Relaxed surfaces of Ni2InO4 (Fd-3m)

Miller indices refer to the conventional cell with roughly a = 8.5 Å. A slab's termination, or an adsorbate's site, needn't be the most stable one. Unless it was free, the lattice is the bulk crystal's, which may come from another functional.

A (311) slab with H added as an adsorbate (HIn16Ni32O64, net moment 48.9 μB), relaxed in RPBE with the first 57 atoms held:
113
Lattice="10.6131 0 0 3.5377 11.7332 0 0 0 24.791" pbc="T T F"
O 5.672 1.838 6.379
O 5.528 5.006 6.444
Ni 4.582 6.641 6.364
O 8.129 10.001 6.396
O 6.278 7.463 6.492
O 11.562 7.733 6.58
O 9.832 1.806 6.726
In 7.758 2.299 6.853
O 10.69 4.674 6.863
In 9.607 8.449 6.856
O 12.524 10.731 7.003
Ni 7.051 5.87 7.228
Ni 12.17 5.901 7.206
Ni 10.534 0.068 7.333
Ni 11.38 2.935 7.268
In 4.52 3.339 7.345
Ni 13.076 8.874 7.257
Ni 9.143 11.64 7.305
In 6.376 9.398 7.422
O 1.488 1.16 7.605
O 2.469 3.927 7.57
O 3.256 7.013 7.619
O 4.355 10.045 7.714
O 7.885 4.226 7.801
O 8.669 6.743 7.82
O 10.023 10.057 8.204
O 7.211 0.791 8.254
Ni 9.696 5.04 8.444
Ni 11.636 10.91 8.706
O 4.622 0.219 9.079
O 10.736 3.426 9.141
O 11.53 5.898 9.134
O 9.756 0.022 9.233
O 6.365 6.059 9.172
O 12.568 9.243 9.191
In 2.612 0.834 9.395
O 5.353 3.216 9.352
O 7.219 9.036 9.39
In 4.358 6.659 9.467
Ni 1.741 4.281 9.826
Ni 6.989 4.284 9.781
Ni 7.957 7.211 9.792
Ni 6.158 1.325 9.873
Ni 3.671 10.102 9.856
Ni 8.9 10.12 9.892
In 9.612 1.929 10.114
O 8.682 5.333 10.15
In 11.551 7.705 10.253
O 10.598 11.196 10.38
O 2.579 2.646 10.522
O 7.656 2.559 10.461
O 3.337 5.17 10.535
O 9.561 8.249 10.505
O 4.504 8.414 10.585
O 5.3 11.055 10.614
Ni 4.363 3.474 11.129
Ni 6.25 9.326 11.162
O 5.31 1.756 11.668
O 6.103 4.389 11.7
O 11.656 4.564 11.785
O 7.282 7.63 11.76
O 8.038 10.155 11.783
O 13.543 10.228 11.835
O 10.631 1.603 11.899
In 9.668 5.12 12.05
O 12.586 7.473 12.09
In 11.569 10.838 12.208
Ni 1.709 2.682 12.389
Ni 6.944 2.702 12.428
Ni 4.439 11.472 12.405
Ni 2.651 5.593 12.5
Ni 3.605 8.519 12.51
Ni 8.853 8.524 12.507
In 6.233 6.15 12.81
In 4.453 0.248 12.895
O 3.401 3.757 12.893
O 5.221 9.571 12.933
O 7.93 1.042 13.052
O 8.657 3.561 13.093
O 4.239 6.764 13.135
O 2.437 0.844 13.192
O 9.671 6.905 13.217
O 10.453 9.379 13.244
Ni 9.589 1.889 13.571
Ni 11.54 7.724 13.869
O 10.479 0.277 14.019
O 11.203 2.739 14.068
O 1.954 6.017 14.487
O 2.717 8.574 14.545
O 6.275 2.79 14.573
O 5.562 0.006 14.689
O 7.3 5.75 14.661
O 8.06 8.847 14.722
In 4.234 3.401 14.867
In 6.045 9.443 14.945
Ni 7.156 1.04 14.964
Ni 1.469 1.155 14.974
Ni 8.123 3.909 15.031
Ni 8.946 6.837 15.105
Ni 3.554 6.916 15.091
Ni 9.776 9.94 15.069
O 8.72 2.079 15.281
In 11.601 4.326 15.428
In 13.446 10.535 15.441
O 10.448 8.08 15.648
O 11.395 11.066 15.611
O 9.633 5.026 15.732
O 4.324 5.321 15.823
O 2.48 2.778 15.886
O 5.054 7.785 15.891
O 4.926 10.965 15.91
Ni 6.016 6.167 15.952
H 10.909 7.95 16.492

A (311) slab with CO added as an adsorbate (CIn16Ni32O65, net moment 47.5 μB), relaxed in RPBE with the first 57 atoms held:
114
Lattice="10.6131 0 0 3.5377 11.7332 0 0 0 24.791" pbc="T T F"
O 5.672 1.838 6.379
O 5.528 5.006 6.444
Ni 4.582 6.641 6.364
O 8.129 10.001 6.396
O 6.278 7.463 6.492
O 11.562 7.733 6.58
O 9.832 1.806 6.726
In 7.758 2.299 6.853
O 10.69 4.674 6.863
In 9.607 8.449 6.856
O 12.524 10.731 7.003
Ni 7.051 5.87 7.228
Ni 12.17 5.901 7.206
Ni 10.534 0.068 7.333
Ni 11.38 2.935 7.268
In 4.52 3.339 7.345
Ni 13.076 8.874 7.257
Ni 9.143 11.64 7.305
In 6.376 9.398 7.422
O 1.488 1.16 7.605
O 2.469 3.927 7.57
O 3.256 7.013 7.619
O 4.355 10.045 7.714
O 7.885 4.226 7.801
O 8.669 6.743 7.82
O 10.023 10.057 8.204
O 7.211 0.791 8.254
Ni 9.696 5.04 8.444
Ni 11.636 10.91 8.706
O 4.622 0.219 9.079
O 10.736 3.426 9.141
O 11.53 5.898 9.134
O 9.756 0.022 9.233
O 6.365 6.059 9.172
O 12.568 9.243 9.191
In 2.612 0.834 9.395
O 5.353 3.216 9.352
O 7.219 9.036 9.39
In 4.358 6.659 9.467
Ni 1.741 4.281 9.826
Ni 6.989 4.284 9.781
Ni 7.957 7.211 9.792
Ni 6.158 1.325 9.873
Ni 3.671 10.102 9.856
Ni 8.9 10.12 9.892
In 9.612 1.929 10.114
O 8.682 5.333 10.15
In 11.551 7.705 10.253
O 10.598 11.196 10.38
O 2.579 2.646 10.522
O 7.656 2.559 10.461
O 3.337 5.17 10.535
O 9.561 8.249 10.505
O 4.504 8.414 10.585
O 5.3 11.055 10.614
Ni 4.363 3.474 11.129
Ni 6.25 9.326 11.162
O 5.315 1.747 11.675
O 6.113 4.396 11.721
O 11.667 4.551 11.785
O 7.273 7.622 11.773
O 8.037 10.149 11.771
O 13.571 10.242 11.832
O 10.632 1.602 11.91
In 9.675 5.094 12.033
O 12.543 7.457 12.137
In 11.615 10.87 12.177
Ni 1.713 2.678 12.397
Ni 6.942 2.701 12.431
Ni 4.456 11.475 12.417
Ni 2.657 5.585 12.489
Ni 3.628 8.511 12.503
Ni 8.869 8.513 12.465
In 4.468 0.232 12.895
O 3.391 3.764 12.893
In 6.27 6.135 12.899
O 5.269 9.586 12.922
O 7.937 1.046 13.051
O 8.661 3.557 13.092
O 4.244 6.723 13.087
O 10.499 9.359 13.141
O 2.457 0.848 13.206
O 9.687 6.897 13.153
Ni 9.592 1.893 13.585
Ni 11.537 7.75 13.844
O 10.485 0.281 14.043
O 11.205 2.743 14.085
O 1.952 6.057 14.466
O 2.757 8.557 14.48
O 6.262 2.749 14.561
O 7.325 5.791 14.745
O 8.167 8.864 14.703
O 9.136 11.632 14.677
Ni 7.161 0.998 14.949
In 4.248 3.413 14.862
In 6.113 9.437 14.918
Ni 1.483 1.162 14.98
Ni 8.12 3.952 15.009
Ni 3.598 6.895 15.032
Ni 9.859 9.858 15.014
Ni 9.036 6.89 15.079
O 8.695 2.087 15.278
In 11.622 4.353 15.431
O 10.536 8.11 15.417
In 13.48 10.485 15.42
O 11.409 10.986 15.548
O 9.666 5.073 15.689
O 5.194 7.688 15.711
O 4.318 5.333 15.788
O 2.492 2.791 15.88
O 4.953 10.92 15.896
Ni 6.08 6.117 16.301
C 6.727 5.135 17.686
O 7.041 4.599 18.658

A (311) slab with CO added as an adsorbate (CIn16Ni32O65, net moment 48 μB), relaxed in r2SCAN with the first 57 atoms held:
114
Lattice="10.399 0 0 3.4663 11.4965 0 0 0 24.5802" pbc="T T F"
Ni 4.499 6.507 6.31
O 5.569 1.815 6.388
O 7.967 9.791 6.408
O 5.421 4.892 6.474
O 6.161 7.323 6.533
O 11.31 7.57 6.586
O 9.633 1.783 6.744
In 7.602 2.262 6.842
O 10.464 4.54 6.821
In 9.406 8.275 6.854
O 12.25 10.557 6.98
Ni 11.159 2.866 7.241
Ni 6.913 5.749 7.228
Ni 11.927 5.775 7.184
Ni 12.814 8.694 7.23
Ni 10.32 0.077 7.31
In 4.424 3.263 7.349
Ni 8.972 11.41 7.259
In 6.24 9.235 7.417
O 1.466 1.128 7.573
O 2.415 3.831 7.568
O 3.211 6.861 7.578
O 4.248 9.856 7.663
O 7.725 4.131 7.775
O 8.496 6.608 7.796
O 9.864 9.859 8.141
O 7.11 0.776 8.199
Ni 9.5 4.926 8.402
Ni 11.414 10.702 8.651
O 4.526 0.221 8.981
O 10.539 3.331 9.078
O 11.299 5.768 9.079
O 6.23 5.91 9.104
O 12.295 9.07 9.111
O 9.561 0.041 9.163
In 2.576 0.814 9.329
O 5.254 3.182 9.29
O 7.061 8.867 9.31
In 4.268 6.5 9.385
Ni 1.703 4.184 9.749
Ni 6.849 4.204 9.724
Ni 7.805 7.068 9.723
Ni 6.036 1.296 9.802
Ni 3.61 9.892 9.766
Ni 8.73 9.926 9.807
In 9.397 1.902 10.028
O 8.497 5.192 10.089
In 11.325 7.554 10.149
O 10.435 10.979 10.28
O 7.499 2.542 10.383
O 2.505 2.59 10.408
O 3.245 5.061 10.431
O 9.387 8.091 10.425
O 4.411 8.204 10.486
O 5.216 10.84 10.506
Ni 4.273 3.404 11.035
Ni 6.126 9.137 11.046
O 5.183 1.704 11.574
O 5.989 4.345 11.603
O 11.409 4.451 11.656
O 7.152 7.476 11.657
O 7.895 9.95 11.673
O 13.297 9.997 11.698
O 10.363 1.561 11.802
In 9.472 4.992 11.929
O 12.3 7.347 11.989
In 11.399 10.64 12.052
Ni 1.668 2.614 12.273
Ni 6.79 2.653 12.31
Ni 3.549 8.335 12.35
Ni 8.697 8.355 12.332
Ni 4.363 11.247 12.279
Ni 2.592 5.472 12.351
In 4.36 0.231 12.749
In 6.132 6.042 12.735
O 3.336 3.674 12.762
O 5.145 9.361 12.779
O 7.774 1.006 12.914
O 4.161 6.626 12.944
O 8.506 3.473 12.965
O 9.493 6.77 13.008
O 10.266 9.204 13.002
O 2.412 0.824 13.103
Ni 9.384 1.843 13.432
Ni 11.306 7.61 13.687
O 10.225 0.274 13.889
O 10.936 2.682 13.942
O 1.922 5.927 14.293
O 2.701 8.393 14.313
O 6.151 2.678 14.408
O 7.156 5.685 14.535
O 7.998 8.715 14.505
O 8.939 11.411 14.504
In 4.163 3.304 14.649
In 5.994 9.279 14.707
Ni 7.014 0.969 14.767
Ni 1.432 1.131 14.822
Ni 7.96 3.872 14.829
Ni 3.528 6.765 14.831
Ni 9.646 9.675 14.837
Ni 8.855 6.769 14.9
O 8.54 2 15.097
In 11.384 4.269 15.224
In 13.199 10.269 15.227
O 10.33 8 15.267
O 11.171 10.757 15.331
O 9.479 4.977 15.497
O 4.286 5.216 15.512
O 5.088 7.568 15.506
O 2.437 2.76 15.67
O 4.836 10.7 15.686
Ni 5.96 6.009 16.023
C 6.634 4.875 17.302
O 6.944 4.202 18.16

A (311) slab with CO2H added as an adsorbate (CHIn16Ni32O66, net moment 47 μB), relaxed in r2SCAN with the first 57 atoms held:
116
Lattice="10.399 0 0 3.4663 11.4965 0 0 0 24.5802" pbc="T T F"
Ni 4.499 6.507 6.31
O 5.569 1.815 6.388
O 7.967 9.791 6.408
O 5.421 4.892 6.474
O 6.161 7.323 6.533
O 11.31 7.57 6.586
O 9.633 1.783 6.744
In 7.602 2.262 6.842
O 10.464 4.54 6.821
In 9.406 8.275 6.854
O 12.25 10.557 6.98
Ni 11.159 2.866 7.241
Ni 6.913 5.749 7.228
Ni 11.927 5.775 7.184
Ni 12.814 8.694 7.23
Ni 10.32 0.077 7.31
In 4.424 3.263 7.349
Ni 8.972 11.41 7.259
In 6.24 9.235 7.417
O 1.466 1.128 7.573
O 2.415 3.831 7.568
O 3.211 6.861 7.578
O 4.248 9.856 7.663
O 7.725 4.131 7.775
O 8.496 6.608 7.796
O 9.864 9.859 8.141
O 7.11 0.776 8.199
Ni 9.5 4.926 8.402
Ni 11.414 10.702 8.651
O 4.526 0.221 8.981
O 10.539 3.331 9.078
O 11.299 5.768 9.079
O 6.23 5.91 9.104
O 12.295 9.07 9.111
O 9.561 0.041 9.163
In 2.576 0.814 9.329
O 5.254 3.182 9.29
O 7.061 8.867 9.31
In 4.268 6.5 9.385
Ni 1.703 4.184 9.749
Ni 6.849 4.204 9.724
Ni 7.805 7.068 9.723
Ni 6.036 1.296 9.802
Ni 3.61 9.892 9.766
Ni 8.73 9.926 9.807
In 9.397 1.902 10.028
O 8.497 5.192 10.089
In 11.325 7.554 10.149
O 10.435 10.979 10.28
O 7.499 2.542 10.383
O 2.505 2.59 10.408
O 3.245 5.061 10.431
O 9.387 8.091 10.425
O 4.411 8.204 10.486
O 5.216 10.84 10.506
Ni 4.273 3.404 11.035
Ni 6.126 9.137 11.046
O 5.17 1.728 11.561
O 5.99 4.36 11.616
O 11.409 4.449 11.647
O 7.148 7.47 11.648
O 7.892 9.95 11.692
O 13.285 9.998 11.702
O 10.367 1.57 11.79
In 9.474 5.003 11.936
O 12.353 7.345 11.929
In 11.363 10.604 12.083
Ni 1.662 2.622 12.262
Ni 6.788 2.657 12.303
Ni 2.607 5.476 12.337
Ni 3.552 8.341 12.35
Ni 8.691 8.333 12.335
Ni 4.355 11.246 12.272
In 4.344 0.248 12.749
O 3.351 3.66 12.726
In 6.155 6.05 12.771
O 5.145 9.353 12.783
O 7.772 1.004 12.897
O 8.494 3.478 12.954
O 4.185 6.653 12.96
O 9.461 6.755 13.013
O 10.238 9.176 13.049
O 2.387 0.845 13.058
Ni 9.378 1.847 13.414
Ni 11.303 7.54 13.648
O 10.231 0.282 13.863
O 10.918 2.695 13.931
O 1.929 5.885 14.238
O 2.665 8.404 14.325
O 6.167 2.715 14.394
O 5.446 0.011 14.493
In 4.162 3.287 14.636
O 7.151 5.743 14.627
O 7.921 8.502 14.577
Ni 7.018 1.002 14.763
Ni 1.433 1.129 14.799
Ni 7.932 3.866 14.82
Ni 3.493 6.767 14.835
In 5.929 9.165 14.756
Ni 9.603 9.7 14.85
Ni 8.702 6.76 15.048
O 8.555 2.014 15.082
In 11.386 4.28 15.183
In 13.198 10.297 15.228
O 10.244 7.805 15.342
O 11.195 10.825 15.345
O 9.452 5.035 15.4
O 4.269 5.193 15.454
O 2.424 2.751 15.637
O 4.912 7.598 15.643
O 4.85 10.71 15.643
Ni 5.858 5.977 16.076
H 10.501 7.647 16.265
C 8.38 6.802 17.035
O 7.221 6.456 17.328
O 9.344 7.133 17.675

A (311) slab with CO2H added as an adsorbate (CHIn16Ni32O66, net moment 47 μB), relaxed in r2SCAN with the first 57 atoms held:
116
Lattice="10.399 0 0 3.4663 11.4965 0 0 0 24.5802" pbc="T T F"
Ni 4.499 6.507 6.31
O 5.569 1.815 6.388
O 7.967 9.791 6.408
O 5.421 4.892 6.474
O 6.161 7.323 6.533
O 11.31 7.57 6.586
O 9.633 1.783 6.744
In 7.602 2.262 6.842
O 10.464 4.54 6.821
In 9.406 8.275 6.854
O 12.25 10.557 6.98
Ni 11.159 2.866 7.241
Ni 6.913 5.749 7.228
Ni 11.927 5.775 7.184
Ni 12.814 8.694 7.23
Ni 10.32 0.077 7.31
In 4.424 3.263 7.349
Ni 8.972 11.41 7.259
In 6.24 9.235 7.417
O 1.466 1.128 7.573
O 2.415 3.831 7.568
O 3.211 6.861 7.578
O 4.248 9.856 7.663
O 7.725 4.131 7.775
O 8.496 6.608 7.796
O 9.864 9.859 8.141
O 7.11 0.776 8.199
Ni 9.5 4.926 8.402
Ni 11.414 10.702 8.651
O 4.526 0.221 8.981
O 10.539 3.331 9.078
O 11.299 5.768 9.079
O 6.23 5.91 9.104
O 12.295 9.07 9.111
O 9.561 0.041 9.163
In 2.576 0.814 9.329
O 5.254 3.182 9.29
O 7.061 8.867 9.31
In 4.268 6.5 9.385
Ni 1.703 4.184 9.749
Ni 6.849 4.204 9.724
Ni 7.805 7.068 9.723
Ni 6.036 1.296 9.802
Ni 3.61 9.892 9.766
Ni 8.73 9.926 9.807
In 9.397 1.902 10.028
O 8.497 5.192 10.089
In 11.325 7.554 10.149
O 10.435 10.979 10.28
O 7.499 2.542 10.383
O 2.505 2.59 10.408
O 3.245 5.061 10.431
O 9.387 8.091 10.425
O 4.411 8.204 10.486
O 5.216 10.84 10.506
Ni 4.273 3.404 11.035
Ni 6.126 9.137 11.046
O 5.179 1.704 11.575
O 5.98 4.331 11.588
O 11.407 4.455 11.643
O 7.155 7.483 11.638
O 7.89 9.954 11.669
O 13.298 9.996 11.707
O 10.364 1.58 11.813
In 9.473 4.989 11.94
O 12.319 7.363 11.975
In 11.398 10.643 12.052
Ni 1.659 2.633 12.289
Ni 6.79 2.648 12.311
Ni 2.599 5.478 12.342
Ni 8.695 8.362 12.326
Ni 4.364 11.256 12.288
Ni 3.55 8.341 12.365
In 4.349 0.228 12.748
O 3.345 3.672 12.746
In 6.103 6.053 12.658
O 5.131 9.355 12.807
O 7.78 1.007 12.918
O 8.496 3.473 12.967
O 4.174 6.665 13.029
O 9.504 6.783 12.993
O 10.247 9.225 13.003
O 2.41 0.839 13.122
Ni 9.389 1.856 13.443
Ni 11.295 7.613 13.667
O 10.229 0.286 13.902
O 10.929 2.723 13.977
O 1.923 5.888 14.191
O 2.658 8.378 14.343
O 6.146 2.679 14.401
O 7.198 5.701 14.443
O 7.964 8.71 14.515
O 8.923 11.421 14.507
In 4.14 3.234 14.632
In 5.961 9.269 14.74
Ni 7.005 0.971 14.766
Ni 1.42 1.157 14.838
Ni 7.981 3.858 14.844
Ni 9.625 9.677 14.837
Ni 3.418 6.735 14.91
Ni 8.868 6.769 14.889
O 8.536 1.994 15.105
In 13.173 10.284 15.238
In 11.405 4.32 15.341
O 10.317 8.006 15.258
O 11.151 10.76 15.33
O 9.46 4.975 15.476
O 4.287 5.17 15.476
O 2.434 2.74 15.682
Ni 5.922 5.991 15.715
O 4.963 7.626 15.687
O 4.802 10.689 15.713
C 2.636 6.654 16.647
O 12.155 5.879 16.952
H 4.042 7.793 16.953
O 3.211 7.488 17.468

A (311) slab with CO2H added as an adsorbate (CHIn16Ni32O66, net moment 47 μB), relaxed in r2SCAN with the first 57 atoms held:
116
Lattice="10.399 0 0 3.4663 11.4965 0 0 0 24.5802" pbc="T T F"
Ni 4.499 6.507 6.31
O 5.569 1.815 6.388
O 7.967 9.791 6.408
O 5.421 4.892 6.474
O 6.161 7.323 6.533
O 11.31 7.57 6.586
O 9.633 1.783 6.744
In 7.602 2.262 6.842
O 10.464 4.54 6.821
In 9.406 8.275 6.854
O 12.25 10.557 6.98
Ni 11.159 2.866 7.241
Ni 6.913 5.749 7.228
Ni 11.927 5.775 7.184
Ni 12.814 8.694 7.23
Ni 10.32 0.077 7.31
In 4.424 3.263 7.349
Ni 8.972 11.41 7.259
In 6.24 9.235 7.417
O 1.466 1.128 7.573
O 2.415 3.831 7.568
O 3.211 6.861 7.578
O 4.248 9.856 7.663
O 7.725 4.131 7.775
O 8.496 6.608 7.796
O 9.864 9.859 8.141
O 7.11 0.776 8.199
Ni 9.5 4.926 8.402
Ni 11.414 10.702 8.651
O 4.526 0.221 8.981
O 10.539 3.331 9.078
O 11.299 5.768 9.079
O 6.23 5.91 9.104
O 12.295 9.07 9.111
O 9.561 0.041 9.163
In 2.576 0.814 9.329
O 5.254 3.182 9.29
O 7.061 8.867 9.31
In 4.268 6.5 9.385
Ni 1.703 4.184 9.749
Ni 6.849 4.204 9.724
Ni 7.805 7.068 9.723
Ni 6.036 1.296 9.802
Ni 3.61 9.892 9.766
Ni 8.73 9.926 9.807
In 9.397 1.902 10.028
O 8.497 5.192 10.089
In 11.325 7.554 10.149
O 10.435 10.979 10.28
O 7.499 2.542 10.383
O 2.505 2.59 10.408
O 3.245 5.061 10.431
O 9.387 8.091 10.425
O 4.411 8.204 10.486
O 5.216 10.84 10.506
Ni 4.273 3.404 11.035
Ni 6.126 9.137 11.046
O 5.191 1.704 11.547
O 5.979 4.346 11.578
O 7.134 7.492 11.637
O 11.419 4.446 11.659
O 7.9 9.962 11.671
O 13.316 10.002 11.693
O 10.378 1.569 11.789
In 9.475 4.968 11.939
O 12.287 7.358 11.993
In 11.411 10.624 12.043
Ni 1.681 2.622 12.284
Ni 6.786 2.647 12.298
Ni 3.555 8.343 12.346
Ni 8.691 8.357 12.318
Ni 4.366 11.25 12.278
Ni 2.607 5.458 12.361
In 4.349 0.251 12.747
In 6.12 6.044 12.719
O 3.368 3.645 12.794
O 5.168 9.36 12.768
O 7.787 0.989 12.88
O 4.154 6.642 12.932
O 8.492 3.464 12.963
O 9.49 6.776 12.963
O 10.288 9.177 12.987
O 2.395 0.831 13.081
Ni 9.378 1.843 13.414
Ni 11.305 7.614 13.65
O 10.225 0.275 13.867
O 10.916 2.69 13.924
O 6.155 2.629 14.232
O 1.882 5.98 14.253
O 2.691 8.435 14.282
O 7.174 5.724 14.482
O 8.008 8.683 14.487
O 8.943 11.399 14.473
Ni 7.009 0.965 14.727
In 5.977 9.214 14.73
Ni 1.42 1.148 14.813
In 4.197 3.26 14.805
Ni 3.499 6.797 14.818
Ni 8.841 6.767 14.849
Ni 9.657 9.668 14.817
Ni 7.909 3.871 14.865
O 8.525 1.986 15.077
In 11.388 4.292 15.197
O 10.343 7.949 15.202
In 13.205 10.29 15.233
O 11.172 10.764 15.324
O 9.491 5.019 15.4
O 4.174 5.239 15.48
O 5.045 7.555 15.553
O 2.363 2.753 15.656
O 4.843 10.701 15.658
Ni 5.906 5.874 15.942
O 6.797 4.318 16.785
O 5.151 2.777 16.856
C 6.21 3.278 17.255
H 6.731 2.79 18.095

A (311) slab with CO2H added as an adsorbate (CHIn16Ni32O66, net moment 47 μB), relaxed in r2SCAN with the first 57 atoms held:
116
Lattice="10.399 0 0 3.4663 11.4965 0 0 0 24.5802" pbc="T T F"
Ni 4.499 6.507 6.31
O 5.569 1.815 6.388
O 7.967 9.791 6.408
O 5.421 4.892 6.474
O 6.161 7.323 6.533
O 11.31 7.57 6.586
O 9.633 1.783 6.744
In 7.602 2.262 6.842
O 10.464 4.54 6.821
In 9.406 8.275 6.854
O 12.25 10.557 6.98
Ni 11.159 2.866 7.241
Ni 6.913 5.749 7.228
Ni 11.927 5.775 7.184
Ni 12.814 8.694 7.23
Ni 10.32 0.077 7.31
In 4.424 3.263 7.349
Ni 8.972 11.41 7.259
In 6.24 9.235 7.417
O 1.466 1.128 7.573
O 2.415 3.831 7.568
O 3.211 6.861 7.578
O 4.248 9.856 7.663
O 7.725 4.131 7.775
O 8.496 6.608 7.796
O 9.864 9.859 8.141
O 7.11 0.776 8.199
Ni 9.5 4.926 8.402
Ni 11.414 10.702 8.651
O 4.526 0.221 8.981
O 10.539 3.331 9.078
O 11.299 5.768 9.079
O 6.23 5.91 9.104
O 12.295 9.07 9.111
O 9.561 0.041 9.163
In 2.576 0.814 9.329
O 5.254 3.182 9.29
O 7.061 8.867 9.31
In 4.268 6.5 9.385
Ni 1.703 4.184 9.749
Ni 6.849 4.204 9.724
Ni 7.805 7.068 9.723
Ni 6.036 1.296 9.802
Ni 3.61 9.892 9.766
Ni 8.73 9.926 9.807
In 9.397 1.902 10.028
O 8.497 5.192 10.089
In 11.325 7.554 10.149
O 10.435 10.979 10.28
O 7.499 2.542 10.383
O 2.505 2.59 10.408
O 3.245 5.061 10.431
O 9.387 8.091 10.425
O 4.411 8.204 10.486
O 5.216 10.84 10.506
Ni 4.273 3.404 11.035
Ni 6.126 9.137 11.046
O 5.186 1.704 11.567
O 5.973 4.336 11.59
O 7.143 7.486 11.638
O 11.4 4.448 11.655
O 7.9 9.956 11.668
O 13.312 10 11.694
O 10.369 1.556 11.792
In 9.46 4.988 11.966
O 12.28 7.362 11.996
In 11.413 10.641 12.047
Ni 1.665 2.613 12.268
Ni 6.79 2.651 12.315
Ni 2.589 5.472 12.344
Ni 3.552 8.344 12.342
Ni 8.698 8.362 12.329
Ni 4.368 11.246 12.277
O 3.349 3.661 12.737
In 6.121 6.044 12.726
In 4.363 0.232 12.756
O 5.166 9.361 12.768
O 7.778 0.999 12.907
O 4.155 6.648 12.908
O 8.501 3.456 12.977
O 9.52 6.796 12.994
O 10.284 9.202 12.99
O 2.408 0.822 13.076
Ni 9.386 1.836 13.428
Ni 11.305 7.615 13.663
O 10.228 0.262 13.873
O 10.944 2.663 13.931
O 1.926 5.945 14.257
O 2.676 8.412 14.283
O 6.16 2.651 14.36
O 7.196 5.7 14.449
O 8.019 8.711 14.455
O 8.951 11.4 14.498
In 4.199 3.329 14.65
In 5.999 9.236 14.727
Ni 7.024 0.959 14.763
Ni 1.444 1.123 14.808
Ni 3.533 6.786 14.805
Ni 9.665 9.67 14.824
Ni 7.925 3.86 14.884
Ni 8.819 6.782 14.907
O 8.548 1.978 15.092
In 11.427 4.27 15.184
O 10.357 7.974 15.217
In 13.22 10.268 15.235
O 11.185 10.751 15.329
O 9.538 4.981 15.373
O 4.331 5.242 15.434
O 5.027 7.6 15.528
O 2.459 2.754 15.629
O 4.857 10.713 15.661
Ni 6.017 5.999 15.996
O 7.143 4.465 16.934
O 7.735 6.583 17.043
C 7.922 5.373 17.361
H 8.746 5.109 18.032
